Relaxed structures: P4mm BaTiO3(110) on Fd-3m Y2Ti2O7(110)

3 cells of BaTiO3(110) on 1 of Y2Ti2O7(110), with [1-11] along [1-10]; the film is strained by +3.5% and +1.9% in the plane and −0.2% along its normal. The learned potential PET-MAD placed the film on the substrate, for up to three pairs of terminations. DFT then relaxed up to 6 Å on each side of the interface, with the rest of the substrate held and the rest of the film rigid, and the same atoms of each slab alone.

The interface (21 Ba, 147 O, 45 Ti and 24 Y atoms), relaxed in r2SCAN+rVV10:
237
Lattice="7.1271 0 0 0 10.0793 0 0 0 56" pbc="T T F"
O 2 2.576 7.108
O 5.124 2.575 7.104
Y 7.125 4.025 7.425
Ti 3.562 3.559 7.461
O 2.16 5.068 7.642
O 4.972 5.071 7.642
O 0.002 5.932 8.728
O 3.562 0.152 9.049
O 3.564 7.019 9.04
O 0 9.928 8.999
Y 1.793 1.359 9.082
Y 5.333 1.358 9.082
O 7.126 2.785 9.12
Ti 1.869 6.147 9.133
Ti 5.257 6.149 9.132
O 3.563 3.017 9.177
O 1.45 7.645 10.393
O 5.677 7.645 10.394
O 2 5.03 10.564
O 5.125 5.031 10.563
Y 3.565 8.757 10.582
Ti 0 8.946 10.563
Ti 3.565 3.728 11.037
Y 0.001 3.649 11.079
O 1.444 0.04 11.194
O 5.68 0.04 11.191
O 2.118 2.55 11.239
O 5.01 2.55 11.239
O 3.563 4.652 12.634
Y 5.402 6.449 12.639
Y 1.722 6.451 12.637
O 3.562 7.64 12.577
O 7.126 8.039 12.64
O 3.566 0.519 12.704
Ti 1.795 1.181 12.672
Ti 5.347 1.183 12.673
O 0 2.076 12.685
O 7.125 5.097 12.692
O 1.461 0 14.118
O 5.666 0 14.118
O 2.103 2.52 14.118
O 5.024 2.52 14.118
Y 0 3.78 14.438
Ti 3.564 3.78 14.438
Ti 0 8.819 14.438
Y 3.564 8.819 14.438
O 2.103 5.04 14.759
O 5.024 5.04 14.759
O 1.461 7.559 14.759
O 5.666 7.559 14.759
O 3.564 0 16.22
Y 1.782 1.26 16.22
Y 5.345 1.26 16.22
O 0 2.52 16.22
O 3.564 2.974 16.22
O 0 5.494 16.22
Ti 1.782 6.3 16.22
Ti 5.345 6.3 16.22
O 3.564 7.106 16.22
O 0 9.625 16.22
O 2.103 5.04 17.681
O 5.024 5.04 17.681
O 1.461 7.559 17.681
O 5.666 7.559 17.681
Y 0 3.78 18.002
Ti 3.564 3.78 18.002
Ti 0 8.819 18.002
Y 3.564 8.819 18.002
O 1.461 0 18.323
O 5.666 0 18.323
O 2.103 2.52 18.323
O 5.024 2.52 18.323
O 3.564 0.454 19.784
Ti 1.782 1.26 19.784
Ti 5.345 1.26 19.784
O 0 2.066 19.784
O 3.564 4.586 19.784
O 0 5.04 19.784
Y 1.782 6.3 19.784
Y 5.345 6.3 19.784
O 3.564 7.559 19.784
O 0 8.013 19.784
O 1.461 0 21.245
O 5.666 0 21.245
O 2.103 2.52 21.245
O 5.024 2.52 21.245
Y 0 3.78 21.566
Ti 3.564 3.78 21.566
Ti 0 8.819 21.566
Y 3.564 8.819 21.566
O 2.103 5.04 21.886
O 5.024 5.04 21.886
O 1.461 7.559 21.886
O 5.666 7.559 21.886
O 3.592 0.027 23.337
Y 1.843 1.376 23.341
Y 5.32 1.356 23.27
O 3.575 2.999 23.343
O 0.001 5.507 23.347
Ti 5.348 6.24 23.349
Ti 1.782 6.262 23.307
O 3.563 7.09 23.323
O 7.124 2.574 23.39
O 7.102 9.654 23.352
O 1.471 7.581 24.743
O 5.715 7.628 24.676
O 4.947 5.084 24.818
O 2.102 5.105 24.851
Ti 0.019 8.715 24.998
Y 3.647 8.668 25.024
O 1.532 0.004 25.331
Y 7.08 3.828 25.305
Ti 3.532 3.918 25.359
O 2.08 2.6 25.456
O 5.024 2.613 25.53
O 5.696 10.049 25.544
Ti 1.712 1.154 26.684
Ti 5.433 1.256 26.768
O 3.564 0.761 26.932
O 0.019 2.06 26.891
Y 1.777 6.321 26.857
O 3.501 7.693 26.885
O 0.16 8.006 26.9
O 7.069 5.172 26.968
O 3.451 4.658 27.078
Y 5.187 6.064 27.54
O 1.345 0.041 28.176
Ti 6.85 8.958 28.385
O 5.687 0.365 28.498
Y 3.498 9.285 28.603
O 5.317 7.915 28.723
O 2.522 6.768 29.326
O 5.421 5.062 29.627
O 3.329 1.355 29.721
O 0.453 8.449 29.968
Ba 3.027 4.319 30.577
Ti 1.873 7.484 30.839
Ba 0.872 0.884 30.852
O 3.04 8.983 30.852
O 5.59 2.58 30.995
Ti 6.408 4.427 31.011
O 0.624 5.725 31.033
Ti 4.378 1.198 31.132
Ba 5.45 7.519 31.175
O 0.826 3.292 32.231
O 5.524 10.059 32.195
O 3.027 6.578 32.285
O 3.178 1.723 32.397
O 5.392 5 32.383
O 0.647 8.377 32.534
O 0.694 0.825 33.7
Ti 1.842 2.757 33.694
Ba 3.079 9.31 33.731
Ti 6.721 9.447 33.695
Ba 5.457 2.608 33.831
O 3.03 4.166 33.763
Ba 0.629 5.984 33.766
Ti 4.097 6.011 33.782
O 5.261 7.429 33.812
O 0.698 3.354 35.067
O 2.985 6.675 35.115
O 5.465 10.073 35.061
O 3.077 1.659 35.18
O 5.415 5.002 35.189
O 0.68 8.421 35.209
Ba 0.639 0.945 36.55
O 5.384 2.461 36.55
Ba 3.015 4.305 36.55
O 0.632 5.82 36.55
Ba 5.391 7.665 36.55
O 3.008 9.18 36.55
Ti 4.166 1.051 36.551
Ti 6.542 4.41 36.551
Ti 1.791 7.77 36.551
O 3.074 1.653 37.929
O 5.45 5.013 37.929
O 0.698 8.373 37.929
O 0.696 3.334 37.978
O 3.072 6.694 37.978
O 5.448 10.053 37.978
O 0.632 0.781 39.355
Ba 5.391 2.625 39.355
Ti 1.791 2.731 39.356
O 3.008 4.141 39.355
Ba 0.639 5.985 39.355
Ti 4.166 6.09 39.356
O 5.384 7.5 39.355
Ba 3.015 9.345 39.355
Ti 6.542 9.45 39.356
O 0.698 3.333 40.734
O 3.074 6.693 40.734
O 5.45 10.052 40.734
O 3.072 1.654 40.784
O 5.448 5.014 40.784
O 0.696 8.373 40.784
Ba 0.639 0.945 42.161
Ti 4.166 1.051 42.162
O 5.384 2.461 42.161
Ba 3.015 4.305 42.161
Ti 6.542 4.41 42.162
O 0.632 5.82 42.161
Ba 5.391 7.665 42.161
Ti 1.791 7.77 42.162
O 3.008 9.18 42.161
O 3.074 1.653 43.54
O 5.45 5.013 43.54
O 0.698 8.373 43.54
O 0.696 3.334 43.59
O 3.072 6.694 43.59
O 5.448 10.053 43.59
Ba 5.414 2.612 44.927
Ba 0.662 5.971 44.927
Ba 3.038 9.331 44.927
O 0.605 0.794 44.994
Ti 1.804 2.735 44.999
O 2.981 4.154 44.994
Ti 4.18 6.095 44.999
O 5.356 7.514 44.994
Ti 6.556 9.454 44.999
O 3.075 1.657 46.242
O 5.451 5.017 46.242
O 0.699 8.377 46.242
O 0.768 3.263 46.461
O 3.144 6.623 46.461
O 5.52 9.983 46.461
Ti 4.06 1.105 47.661
O 5.444 2.426 47.719
Ti 6.436 4.465 47.661
O 0.692 5.786 47.719
Ti 1.685 7.825 47.661
O 3.068 9.146 47.719
Ba 0.678 0.915 47.873
Ba 3.053 4.275 47.873
Ba 5.429 7.635 47.873
O 3.001 1.704 48.896
O 5.376 5.064 48.896
O 0.625 8.424 48.896

The strained slab of P4mm BaTiO3(110) alone (21 Ba, 63 O and 21 Ti atoms), relaxed in r2SCAN+rVV10:
105
Lattice="7.1271 0 0 0 10.0793 0 0 0 33.6" pbc="T T F"
O 3.299 1.512 7.234
O 5.324 5.128 7.325
O 0.377 8.482 7.321
Ba 0.928 0.83 8.251
Ba 5.214 7.65 8.301
Ba 3.032 4.274 8.369
O 0.746 5.767 8.38
O 2.861 8.88 8.442
O 5.599 2.595 8.496
Ti 6.41 4.48 8.509
Ti 1.448 7.699 8.457
Ti 4.337 1.231 8.587
O 5.507 10.012 9.619
O 0.858 3.277 9.742
O 3.119 6.511 9.805
O 3.171 1.695 9.906
O 5.514 5.041 9.97
O 0.592 8.281 9.972
O 0.634 0.747 11.134
Ti 1.857 2.724 11.199
O 3.051 4.12 11.241
Ti 4.18 6.077 11.224
O 5.315 7.541 11.203
Ba 3.014 9.282 11.204
Ti 6.568 9.425 11.159
Ba 5.479 2.622 11.305
Ba 0.671 5.948 11.277
O 5.442 10.068 12.518
O 0.705 3.319 12.567
O 3.044 6.688 12.604
O 3.075 1.629 12.669
O 5.457 5.014 12.684
O 0.686 8.387 12.677
Ba 0.654 0.931 14.031
Ti 4.181 1.036 14.032
O 5.398 2.446 14.031
Ba 3.029 4.291 14.031
Ti 6.556 4.396 14.032
O 0.647 5.806 14.031
Ba 5.405 7.65 14.031
Ti 1.805 7.756 14.032
O 3.022 9.166 14.031
O 3.088 1.639 15.41
O 5.464 4.998 15.41
O 0.713 8.358 15.41
O 0.711 3.319 15.46
O 3.086 6.679 15.46
O 5.462 10.039 15.46
O 0.647 0.766 16.837
Ba 5.405 2.611 16.837
Ti 1.805 2.716 16.838
O 3.022 4.126 16.837
Ba 0.654 5.971 16.837
Ti 4.181 6.076 16.838
O 5.398 7.486 16.837
Ba 3.029 9.33 16.837
Ti 6.556 9.436 16.838
O 0.713 3.318 18.216
O 3.088 6.678 18.216
O 5.464 10.038 18.216
O 3.086 1.639 18.265
O 5.462 4.999 18.265
O 0.711 8.359 18.265
Ba 0.654 0.931 19.642
Ti 4.181 1.036 19.643
O 5.398 2.446 19.642
Ba 3.029 4.291 19.642
Ti 6.556 4.396 19.643
O 0.647 5.806 19.642
Ba 5.405 7.65 19.642
Ti 1.805 7.756 19.643
O 3.022 9.166 19.642
O 3.088 1.639 21.021
O 5.464 4.998 21.021
O 0.713 8.358 21.021
O 0.711 3.319 21.071
O 3.086 6.679 21.071
O 5.462 10.039 21.071
Ba 5.428 2.597 22.408
Ba 0.677 5.957 22.408
Ba 3.052 9.317 22.408
O 0.619 0.78 22.476
Ti 1.819 2.72 22.48
O 2.995 4.14 22.476
Ti 4.194 6.08 22.48
O 5.371 7.5 22.476
Ti 6.57 9.44 22.48
O 3.09 1.643 23.723
O 5.465 5.003 23.723
O 0.714 8.362 23.723
O 0.783 3.249 23.942
O 3.158 6.609 23.942
O 5.534 9.968 23.942
Ti 4.075 1.091 25.142
Ti 6.45 4.451 25.142
Ti 1.699 7.811 25.142
O 5.458 2.412 25.2
O 0.707 5.771 25.2
O 3.082 9.131 25.2
Ba 0.692 0.901 25.354
Ba 3.068 4.261 25.354
Ba 5.443 7.62 25.354
O 3.015 1.69 26.377
O 5.391 5.05 26.377
O 0.639 8.41 26.377
